Relaxed structures: Fd-3m LaMg2(110) on Fm-3m Cu(111)

2 cells of LaMg2(110) on 20 of Cu(111), with [001] along [2-1-1]; the film is strained by +1.9% and −0.2% in the plane and −0.4% along its normal. The learned potential PET-MAD placed the film on the substrate, for up to three pairs of terminations. DFT then relaxed up to 6 Å on each side of the interface, with the rest of the substrate held and the rest of the film rigid, and the same atoms of each slab alone.

The interface (120 Cu, 16 La and 32 Mg atoms), relaxed in r2SCAN+rVV10:
168
Lattice="-7.5718 4.3716 0 -6.3098 -10.929 0 0 0 35.84" pbc="T T F"
Cu -8.833 -8.019 6.54
Cu -6.309 -8.019 6.54
Cu -12.619 -5.834 6.54
Cu -10.095 -5.834 6.54
Cu -7.571 -5.834 6.54
Cu -5.047 -5.834 6.54
Cu -11.357 -3.648 6.54
Cu -8.833 -3.648 6.54
Cu -6.309 -3.648 6.54
Cu -3.785 -3.648 6.54
Cu -10.095 -1.462 6.54
Cu -7.571 -1.462 6.54
Cu -5.047 -1.462 6.54
Cu -2.523 -1.462 6.54
Cu -8.833 0.724 6.54
Cu -6.309 0.724 6.54
Cu -3.785 0.724 6.54
Cu -1.261 0.724 6.54
Cu -7.571 2.909 6.54
Cu -5.047 2.909 6.54
Cu -6.31 -9.477 8.568
Cu -10.096 -7.291 8.568
Cu -7.572 -7.291 8.568
Cu -5.048 -7.291 8.568
Cu -11.358 -5.105 8.568
Cu -8.834 -5.106 8.568
Cu -6.31 -5.106 8.568
Cu -3.786 -5.106 8.568
Cu -10.096 -2.92 8.568
Cu -7.572 -2.92 8.568
Cu -5.048 -2.92 8.568
Cu -2.524 -2.92 8.568
Cu -8.834 -0.734 8.568
Cu -6.31 -0.734 8.568
Cu -3.786 -0.734 8.568
Cu -1.262 -0.734 8.568
Cu -7.572 1.452 8.568
Cu -5.048 1.452 8.568
Cu -2.524 1.452 8.568
Cu -6.31 3.638 8.568
Cu -10.091 -8.741 10.6
Cu -7.567 -8.741 10.6
Cu -13.877 -6.555 10.6
Cu -11.353 -6.555 10.6
Cu -8.829 -6.555 10.6
Cu -6.305 -6.555 10.6
Cu -12.615 -4.369 10.6
Cu -10.091 -4.369 10.6
Cu -7.567 -4.369 10.6
Cu -5.043 -4.369 10.6
Cu -11.353 -2.184 10.6
Cu -8.829 -2.184 10.6
Cu -6.305 -2.184 10.6
Cu -3.781 -2.184 10.6
Cu -10.091 0.002 10.6
Cu -7.567 0.002 10.6
Cu -5.043 0.002 10.6
Cu -2.519 0.002 10.6
Cu -8.829 2.188 10.6
Cu -6.305 2.188 10.6
Cu -7.576 -10.191 12.616
Cu -6.314 -8.002 12.641
Cu -12.62 -5.834 12.637
Cu -10.082 -5.835 12.636
Cu -5.045 -5.819 12.649
Cu -11.368 -3.638 12.621
Cu -8.842 -3.642 12.633
Cu -6.304 -3.642 12.642
Cu -3.789 -3.643 12.643
Cu -7.57 -1.44 12.636
Cu -2.533 -1.449 12.636
Cu -8.835 0.743 12.621
Cu -6.287 0.726 12.638
Cu -7.562 2.923 12.633
Cu -11.354 -8.013 12.664
Cu -8.829 -8.009 12.65
Cu -7.562 -5.821 12.667
Cu -5.045 -1.461 12.664
Cu -10.098 -1.447 12.656
Cu -3.782 0.733 12.653
Cu -6.327 -9.486 14.643
Cu -11.326 -5.104 14.618
Cu -7.568 -2.909 14.617
Cu -1.255 -0.699 14.632
Cu -7.528 1.437 14.614
Cu -8.823 -9.469 14.688
Cu -10.07 -7.299 14.701
Cu -7.572 -7.277 14.718
Cu -5.062 -7.262 14.672
Cu -8.839 -5.093 14.706
Cu -6.294 -5.089 14.724
Cu -3.79 -5.086 14.729
Cu -10.145 -2.932 14.652
Cu -5.045 -2.925 14.715
Cu -2.544 -2.909 14.656
Cu -8.834 -0.666 14.662
Cu -6.305 -0.721 14.718
Cu -3.792 -0.722 14.712
Cu -5.016 1.451 14.722
Cu -6.316 3.646 14.715
Cu -8.874 -2.164 16.5
Cu -8.757 2.19 16.516
Cu -12.597 -4.432 16.551
Cu -7.516 -8.787 16.737
Cu -11.299 -6.515 16.656
Cu -7.591 -4.321 16.703
Cu -6.354 -2.197 16.708
Cu -3.741 -2.175 16.744
Cu -2.456 -0.028 16.716
Cu -6.3 2.124 16.707
Cu -10.049 -8.75 16.814
Cu -6.306 -6.582 16.774
Cu -8.82 -6.51 16.799
Cu -3.783 -6.536 16.787
Cu -2.523 -4.366 16.822
Cu -5.061 -0.033 16.84
Cu -5.034 -4.362 16.901
Cu -10.087 -4.344 16.879
Cu -7.574 -0.012 16.868
Cu -7.541 4.352 16.895
Mg -8.339 -7.834 19.005
Mg -6.72 -5.139 18.982
Mg -5.124 -2.352 18.97
Mg -3.587 0.42 19
La -4.796 -8.098 19.137
La -11.862 -7.583 19.149
La -1.596 -2.528 19.126
La -8.653 -2.172 19.13
Mg -4.012 -4.838 20.342
Mg -9.419 -5.355 20.432
Mg -6.274 0.104 20.402
Mg -7.207 -10.283 20.459
La -10.05 -8.641 22.01
La -6.561 -7.005 21.999
La -6.892 -3.177 21.99
La -3.413 -1.55 21.995
Mg -12.091 -5.639 22.094
Mg -10.516 -2.904 22.065
Mg -8.939 -0.176 22.058
Mg -7.361 2.554 22.087
Mg -9.406 -5.361 23.548
Mg -4.046 -4.819 23.529
Mg -6.257 0.091 23.541
Mg -7.204 -10.286 23.552
Mg -8.304 -7.828 25.105
La -11.912 -7.565 25.148
Mg -6.725 -5.097 25.104
Mg -5.149 -2.363 25.105
La -8.757 -2.101 25.148
Mg -3.571 0.367 25.104
La -4.7 -8.088 25.152
La -1.545 -2.623 25.152
Mg -7.209 -10.284 26.633
Mg -9.397 -5.378 26.637
Mg -4.054 -4.819 26.633
Mg -6.242 0.087 26.637
La -10.046 -8.646 28.119
La -6.563 -7.016 28.117
La -6.891 -3.182 28.119
La -3.408 -1.551 28.117
Mg -12.089 -5.65 28.186
Mg -10.516 -2.916 28.185
Mg -8.934 -0.186 28.186
Mg -7.361 2.549 28.185
Mg -7.345 -10.204 29.621
Mg -9.266 -5.463 29.622
Mg -4.19 -4.74 29.621
Mg -6.111 0.002 29.622

The strained slab of Fd-3m LaMg2(110) alone (16 La and 32 Mg atoms), relaxed in r2SCAN+rVV10:
48
Lattice="-7.5718 4.3716 0 -6.3098 -10.929 0 0 0 24" pbc="T T F"
Mg -8.31 -7.829 6.733
Mg -6.731 -5.097 6.733
Mg -5.155 -2.365 6.734
Mg -3.577 0.367 6.734
La -4.797 -8.036 6.857
La -11.822 -7.623 6.859
La -1.642 -2.571 6.857
La -8.667 -2.16 6.857
Mg -7.152 -10.319 8.062
Mg -9.465 -5.341 8.064
Mg -3.997 -4.855 8.062
Mg -6.311 0.124 8.063
La -10.113 -8.609 9.63
La -6.5 -7.052 9.624
La -6.958 -3.145 9.63
La -3.344 -1.588 9.624
Mg -12.093 -5.643 9.705
Mg -10.517 -2.912 9.705
Mg -8.938 -0.179 9.705
Mg -7.361 2.553 9.705
Mg -7.21 -10.283 11.168
Mg -9.405 -5.372 11.17
Mg -4.055 -4.818 11.168
Mg -6.25 0.092 11.169
Mg -8.307 -7.827 12.705
La -11.915 -7.564 12.749
Mg -6.729 -5.096 12.705
Mg -5.152 -2.362 12.705
La -8.76 -2.1 12.749
Mg -3.574 0.368 12.705
La -4.703 -8.087 12.753
La -1.548 -2.622 12.753
Mg -7.213 -10.283 14.234
Mg -9.4 -5.377 14.238
Mg -4.058 -4.818 14.234
Mg -6.245 0.088 14.238
La -10.05 -8.645 15.72
La -6.566 -7.015 15.718
La -6.895 -3.181 15.72
La -3.411 -1.55 15.718
Mg -12.092 -5.649 15.786
Mg -10.519 -2.915 15.786
Mg -8.937 -0.185 15.786
Mg -7.365 2.55 15.786
Mg -7.348 -10.204 17.222
Mg -9.269 -5.462 17.223
Mg -4.193 -4.739 17.222
Mg -6.115 0.003 17.223

The interface (120 Cu, 16 La and 32 Mg atoms), relaxed in r2SCAN+rVV10:
168
Lattice="-7.5718 4.3716 0 -6.3098 -10.929 0 0 0 38.4" pbc="T T F"
Cu -8.833 -8.019 7.587
Cu -6.309 -8.019 7.587
Cu -12.619 -5.834 7.587
Cu -10.095 -5.834 7.587
Cu -7.571 -5.834 7.587
Cu -5.047 -5.834 7.587
Cu -11.357 -3.648 7.587
Cu -8.833 -3.648 7.587
Cu -6.309 -3.648 7.587
Cu -3.785 -3.648 7.587
Cu -10.095 -1.462 7.587
Cu -7.571 -1.462 7.587
Cu -5.047 -1.462 7.587
Cu -2.523 -1.462 7.587
Cu -8.833 0.724 7.587
Cu -6.309 0.724 7.587
Cu -3.785 0.724 7.587
Cu -1.261 0.724 7.587
Cu -7.571 2.909 7.587
Cu -5.047 2.909 7.587
Cu -6.31 -9.477 9.615
Cu -10.096 -7.291 9.615
Cu -7.572 -7.291 9.615
Cu -5.048 -7.291 9.615
Cu -11.358 -5.105 9.615
Cu -8.834 -5.106 9.615
Cu -6.31 -5.106 9.615
Cu -3.786 -5.106 9.615
Cu -10.096 -2.92 9.615
Cu -7.572 -2.92 9.615
Cu -5.048 -2.92 9.615
Cu -2.524 -2.92 9.615
Cu -8.834 -0.734 9.615
Cu -6.31 -0.734 9.615
Cu -3.786 -0.734 9.615
Cu -1.262 -0.734 9.615
Cu -7.572 1.452 9.615
Cu -5.048 1.452 9.615
Cu -2.524 1.452 9.615
Cu -6.31 3.638 9.615
Cu -10.091 -8.741 11.647
Cu -7.567 -8.741 11.647
Cu -13.877 -6.555 11.647
Cu -11.353 -6.555 11.647
Cu -8.829 -6.555 11.647
Cu -6.305 -6.555 11.647
Cu -12.615 -4.369 11.647
Cu -10.091 -4.369 11.647
Cu -7.567 -4.369 11.647
Cu -5.043 -4.369 11.647
Cu -11.353 -2.184 11.647
Cu -8.829 -2.184 11.647
Cu -6.305 -2.184 11.647
Cu -3.781 -2.184 11.647
Cu -10.091 0.002 11.647
Cu -7.567 0.002 11.647
Cu -5.043 0.002 11.647
Cu -2.519 0.002 11.647
Cu -8.829 2.188 11.647
Cu -6.305 2.188 11.647
Cu -7.57 -10.196 13.703
Cu -11.364 -8.005 13.684
Cu -8.836 -8.022 13.683
Cu -6.292 -8.021 13.68
Cu -12.613 -5.829 13.699
Cu -10.084 -5.829 13.688
Cu -7.583 -5.824 13.666
Cu -5.041 -5.825 13.69
Cu -11.336 -3.638 13.706
Cu -8.838 -3.635 13.719
Cu -6.333 -3.624 13.665
Cu -3.781 -3.642 13.69
Cu -10.088 -1.456 13.729
Cu -2.505 -1.461 13.68
Cu -7.576 -1.449 13.72
Cu -5.053 -1.441 13.666
Cu -8.822 0.716 13.707
Cu -6.299 0.727 13.689
Cu -3.775 0.743 13.683
Cu -7.563 2.917 13.699
Cu -6.35 -5.061 15.647
Cu -5.097 -2.89 15.646
Cu -6.299 -9.491 15.74
Cu -10.098 -7.311 15.715
Cu -7.558 -7.297 15.656
Cu -5.031 -7.292 15.734
Cu -11.313 -5.121 15.719
Cu -2.506 -2.917 15.733
Cu -3.766 -0.725 15.656
Cu -1.235 -0.718 15.739
Cu -7.527 1.438 15.72
Cu -5.022 1.481 15.716
Cu -8.829 -9.468 15.778
Cu -12.613 -7.284 15.776
Cu -8.831 -5.086 15.761
Cu -3.782 -5.097 15.75
Cu -10.095 -2.908 15.827
Cu -7.602 -2.892 15.799
Cu -8.833 -0.723 15.828
Cu -6.316 -0.728 15.762
Cu -6.373 -6.425 17.632
Cu -5.125 -4.32 17.628
Cu -3.929 -2.187 17.631
Cu -8.82 -6.62 17.671
Cu -12.531 -4.489 17.701
Cu -4.983 0.03 17.674
Cu -8.684 2.178 17.699
Cu -7.494 -8.713 17.777
Cu -11.273 -6.632 17.815
Cu -2.507 -0.075 17.776
Cu -6.198 2.161 17.815
Cu -13.832 -6.581 17.947
Cu -3.84 -6.529 17.88
Cu -10.088 -4.412 17.899
Cu -7.616 -4.323 17.903
Cu -2.57 -4.33 17.878
Cu -6.37 -2.164 17.898
Cu -7.53 0.024 17.903
Cu -10.019 -8.781 17.969
Cu -8.873 -2.158 17.98
Mg -5.754 -7.609 19.617
Mg -2.594 -2.141 19.615
Mg -12.068 -5.84 20.212
Mg -10.396 -3.061 20.248
Mg -8.864 -0.406 20.25
Mg -7.289 2.427 20.21
La -8.55 -6.021 20.366
La -4.909 -4.454 20.383
La -5.377 -0.533 20.365
La -1.811 1.044 20.403
Mg -7.788 -2.801 21.898
Mg -4.658 2.679 21.909
Mg -5.537 -7.743 22.247
Mg -2.391 -2.291 22.245
La -10.597 -1.189 23.424
La -7.449 4.279 23.389
Mg -8.303 -7.994 23.522
Mg -6.697 -5.23 23.512
La -10.32 -4.992 23.463
Mg -5.144 -2.537 23.514
Mg -3.551 0.235 23.52
La -7.158 0.487 23.463
Mg -5.595 -7.716 25.091
Mg -7.802 -2.797 25.092
Mg -2.44 -2.252 25.091
Mg -4.647 2.667 25.092
La -8.486 -6.048 26.61
Mg -12.076 -5.781 26.582
Mg -10.511 -3.071 26.582
La -5.331 -0.583 26.61
Mg -8.921 -0.317 26.582
Mg -7.356 2.393 26.582
La -4.9 -4.476 26.73
La -1.745 0.988 26.73
Mg -7.878 -2.756 28.084
Mg -4.723 2.708 28.084
Mg -5.609 -7.71 28.224
Mg -2.454 -2.245 28.224
La -3.172 -5.473 29.466
La -0.018 -0.008 29.466
Mg -8.386 -7.939 29.61
Mg -6.808 -5.194 29.61
La -10.345 -4.981 29.584
Mg -5.231 -2.474 29.61
Mg -3.653 0.271 29.61
La -7.19 0.483 29.584
Mg -8.07 -2.647 31.026
Mg -4.915 2.818 31.026

The strained slab of Fd-3m LaMg2(110) alone (16 La and 32 Mg atoms), relaxed in r2SCAN+rVV10:
48
Lattice="-7.5718 4.3716 0 -6.3098 -10.929 0 0 0 25.6" pbc="T T F"
Mg -5.622 -7.703 6.798
Mg -2.465 -2.24 6.798
Mg -12.005 -5.842 8.215
La -4.869 -4.494 8.239
Mg -10.426 -3.105 8.216
Mg -8.849 -0.378 8.216
La -1.714 0.969 8.239
Mg -7.27 2.358 8.216
La -8.372 -6.115 8.367
La -5.215 -0.652 8.365
Mg -7.722 -2.848 9.661
Mg -4.567 2.617 9.661
Mg -5.561 -7.738 9.776
Mg -2.405 -2.275 9.776
La -10.229 -5.043 11.235
La -10.615 -1.177 11.173
La -7.074 0.421 11.237
La -7.46 4.287 11.173
Mg -8.226 -8.05 11.279
Mg -6.624 -5.274 11.279
Mg -5.071 -2.586 11.279
Mg -3.468 0.19 11.279
Mg -5.526 -7.758 12.807
Mg -7.733 -2.839 12.808
Mg -2.371 -2.294 12.807
Mg -4.579 2.626 12.808
La -8.417 -6.089 14.326
Mg -12.008 -5.823 14.298
Mg -10.442 -3.113 14.298
La -5.262 -0.625 14.326
Mg -8.853 -0.358 14.298
Mg -7.287 2.351 14.298
La -4.831 -4.518 14.446
La -1.676 0.946 14.446
Mg -7.81 -2.798 15.8
Mg -4.655 2.666 15.8
Mg -5.541 -7.751 15.94
Mg -2.386 -2.287 15.94
La -10.676 -1.143 17.182
La -7.521 4.322 17.182
Mg -8.317 -7.981 17.326
Mg -6.739 -5.235 17.326
La -10.277 -5.023 17.3
Mg -5.162 -2.516 17.326
Mg -3.584 0.229 17.326
La -7.122 0.441 17.3
Mg -8.002 -2.688 18.742
Mg -4.847 2.776 18.742

The interface (120 Cu, 16 La and 32 Mg atoms), relaxed in r2SCAN+rVV10:
168
Lattice="-7.5718 4.3716 0 -6.3098 -10.929 0 0 0 35.84" pbc="T T F"
Cu -8.833 -8.019 6.925
Cu -6.309 -8.019 6.925
Cu -12.619 -5.834 6.925
Cu -10.095 -5.834 6.925
Cu -7.571 -5.834 6.925
Cu -5.047 -5.834 6.925
Cu -11.357 -3.648 6.925
Cu -8.833 -3.648 6.925
Cu -6.309 -3.648 6.925
Cu -3.785 -3.648 6.925
Cu -10.095 -1.462 6.925
Cu -7.571 -1.462 6.925
Cu -5.047 -1.462 6.925
Cu -2.523 -1.462 6.925
Cu -8.833 0.724 6.925
Cu -6.309 0.724 6.925
Cu -3.785 0.724 6.925
Cu -1.261 0.724 6.925
Cu -7.571 2.909 6.925
Cu -5.047 2.909 6.925
Cu -6.31 -9.477 8.952
Cu -10.096 -7.291 8.952
Cu -7.572 -7.291 8.952
Cu -5.048 -7.291 8.952
Cu -11.358 -5.105 8.952
Cu -8.834 -5.106 8.952
Cu -6.31 -5.106 8.952
Cu -3.786 -5.106 8.952
Cu -10.096 -2.92 8.952
Cu -7.572 -2.92 8.952
Cu -5.048 -2.92 8.952
Cu -2.524 -2.92 8.952
Cu -8.834 -0.734 8.952
Cu -6.31 -0.734 8.952
Cu -3.786 -0.734 8.952
Cu -1.262 -0.734 8.952
Cu -7.572 1.452 8.952
Cu -5.048 1.452 8.952
Cu -2.524 1.452 8.952
Cu -6.31 3.638 8.952
Cu -10.091 -8.741 10.985
Cu -7.567 -8.741 10.985
Cu -13.877 -6.555 10.985
Cu -11.353 -6.555 10.985
Cu -8.829 -6.555 10.985
Cu -6.305 -6.555 10.985
Cu -12.615 -4.369 10.985
Cu -10.091 -4.369 10.985
Cu -7.567 -4.369 10.985
Cu -5.043 -4.369 10.985
Cu -11.353 -2.184 10.985
Cu -8.829 -2.184 10.985
Cu -6.305 -2.184 10.985
Cu -3.781 -2.184 10.985
Cu -10.091 0.002 10.985
Cu -7.567 0.002 10.985
Cu -5.043 0.002 10.985
Cu -2.519 0.002 10.985
Cu -8.829 2.188 10.985
Cu -6.305 2.188 10.985
Cu -7.555 -10.2 13.034
Cu -11.361 -8.008 13.02
Cu -8.828 -8.009 13.01
Cu -6.285 -8.028 13.023
Cu -12.61 -5.829 13.047
Cu -10.105 -5.819 13.016
Cu -7.576 -5.829 13.008
Cu -5.045 -5.833 13.034
Cu -11.352 -3.642 13.047
Cu -8.835 -3.631 13.032
Cu -6.328 -3.635 13.021
Cu -3.78 -3.632 13.035
Cu -2.512 -1.457 13.033
Cu -10.095 -1.447 13.036
Cu -5.066 -1.437 13.001
Cu -6.319 0.744 13.038
Cu -3.788 0.745 13.015
Cu -7.566 2.914 13.044
Cu -7.586 -1.453 13.05
Cu -8.833 0.735 13.068
Cu -8.81 -9.461 15.032
Cu -10.091 -7.279 15.029
Cu -7.51 -7.317 15.007
Cu -8.847 -5.1 15.034
Cu -6.343 -5.106 15.026
Cu -5.089 -2.861 14.996
Cu -3.807 -0.719 14.994
Cu -6.27 -9.485 15.113
Cu -12.588 -7.301 15.091
Cu -5.031 -7.307 15.109
Cu -11.356 -5.106 15.122
Cu -3.801 -5.086 15.075
Cu -10.087 -2.899 15.076
Cu -7.605 -2.908 15.128
Cu -2.524 -2.897 15.129
Cu -8.877 -0.726 15.124
Cu -6.356 -0.692 15.074
Cu -1.239 -0.726 15.091
Cu -7.578 1.494 15.136
Cu -5.052 1.488 15.072
Cu -8.706 -6.654 16.945
Cu -5.167 -4.246 16.955
Cu -2.6 -0.017 17.002
Cu -5.014 0.053 17.04
Cu -7.51 -8.783 17.145
Cu -10.023 -8.731 17.085
Cu -13.75 -6.599 17.115
Cu -6.241 -6.518 17.148
Cu -10.08 -4.339 17.104
Cu -11.328 -2.217 17.103
Cu -6.379 -2.143 17.144
Cu -3.88 -2.149 17.069
Cu -7.724 0.074 17.131
Cu -11.277 -6.597 17.182
Cu -7.622 -4.421 17.151
Cu -2.623 -4.316 17.233
Cu -12.577 -4.385 17.344
Cu -8.859 -2.16 17.337
Cu -1.32 -2.124 17.301
Cu -6.276 2.156 17.305
Mg -9.518 -5.853 19.025
Mg -4.475 -5.186 19.026
Mg -1.351 0.314 19.04
Mg -6.296 -0.427 19.057
Mg -12.374 -6.072 19.725
Mg -10.775 -3.331 19.695
Mg -9.171 -0.601 19.753
Mg -7.615 2.124 19.801
La -6.787 -7.486 19.912
La -7.196 -3.547 19.922
La -3.576 -2.041 19.933
La -4.076 1.92 19.935
Mg -9.68 -5.79 21.731
Mg -4.295 -5.253 21.732
Mg -1.135 0.207 21.746
Mg -6.529 -0.324 21.756
La -12.459 -4.172 23.005
La -9.089 -2.504 23.006
La -9.316 1.278 23.031
La -5.918 2.977 23.021
Mg -8.566 -8.254 23.163
Mg -6.988 -5.522 23.16
Mg -5.408 -2.793 23.164
Mg -3.831 -0.058 23.16
Mg -9.667 -5.796 24.703
Mg -4.305 -5.251 24.702
Mg -6.513 -0.332 24.703
Mg -1.15 0.214 24.702
Mg -12.35 -6.071 26.152
Mg -10.772 -3.337 26.15
Mg -9.195 -0.606 26.152
Mg -7.617 2.127 26.15
La -6.746 -7.485 26.287
La -7.234 -3.563 26.293
La -3.591 -2.02 26.287
La -4.079 1.901 26.293
Mg -9.724 -5.765 27.785
Mg -4.239 -5.289 27.792
Mg -6.569 -0.301 27.785
Mg -1.084 0.175 27.792
La -5.026 -8.481 28.976
La -1.871 -3.017 28.976
La -8.943 -2.578 28.968
La -5.788 2.887 28.968
Mg -8.565 -8.261 29.098
Mg -6.982 -5.53 29.096
Mg -5.41 -2.797 29.098
Mg -3.827 -0.065 29.096

The strained slab of Fd-3m LaMg2(110) alone (16 La and 32 Mg atoms), relaxed in r2SCAN+rVV10:
48
Lattice="-7.5718 4.3716 0 -6.3098 -10.929 0 0 0 24" pbc="T T F"
Mg -9.529 -5.892 6.746
Mg -4.443 -5.179 6.746
Mg -6.374 -0.424 6.746
Mg -1.292 0.29 6.748
Mg -12.35 -6.079 8.155
Mg -10.771 -3.348 8.158
Mg -9.194 -0.615 8.159
Mg -7.617 2.118 8.157
La -6.821 -7.448 8.304
La -7.151 -3.619 8.301
La -3.666 -1.985 8.303
La -3.998 1.847 8.305
Mg -9.669 -5.803 9.745
Mg -4.3 -5.261 9.745
Mg -6.515 -0.341 9.745
Mg -1.146 0.204 9.745
La -12.5 -4.17 11.198
La -9.039 -2.522 11.196
La -9.345 1.295 11.199
La -5.883 2.942 11.192
Mg -8.562 -8.264 11.307
Mg -6.984 -5.531 11.307
Mg -5.407 -2.8 11.306
Mg -3.83 -0.068 11.307
Mg -9.663 -5.804 12.81
Mg -4.301 -5.259 12.809
Mg -6.508 -0.34 12.81
Mg -1.146 0.205 12.809
Mg -12.346 -6.079 14.259
Mg -10.768 -3.346 14.257
Mg -9.191 -0.615 14.259
Mg -7.613 2.119 14.257
La -6.741 -7.494 14.394
La -7.23 -3.572 14.4
La -3.586 -2.029 14.394
La -4.075 1.893 14.4
Mg -9.72 -5.774 15.892
Mg -4.234 -5.298 15.899
Mg -6.565 -0.309 15.892
Mg -1.079 0.167 15.899
La -5.021 -8.49 17.083
La -1.866 -3.025 17.083
La -8.938 -2.586 17.075
La -5.783 2.878 17.075
Mg -8.561 -8.27 17.205
Mg -6.978 -5.538 17.203
Mg -5.406 -2.805 17.205
Mg -3.823 -0.074 17.203
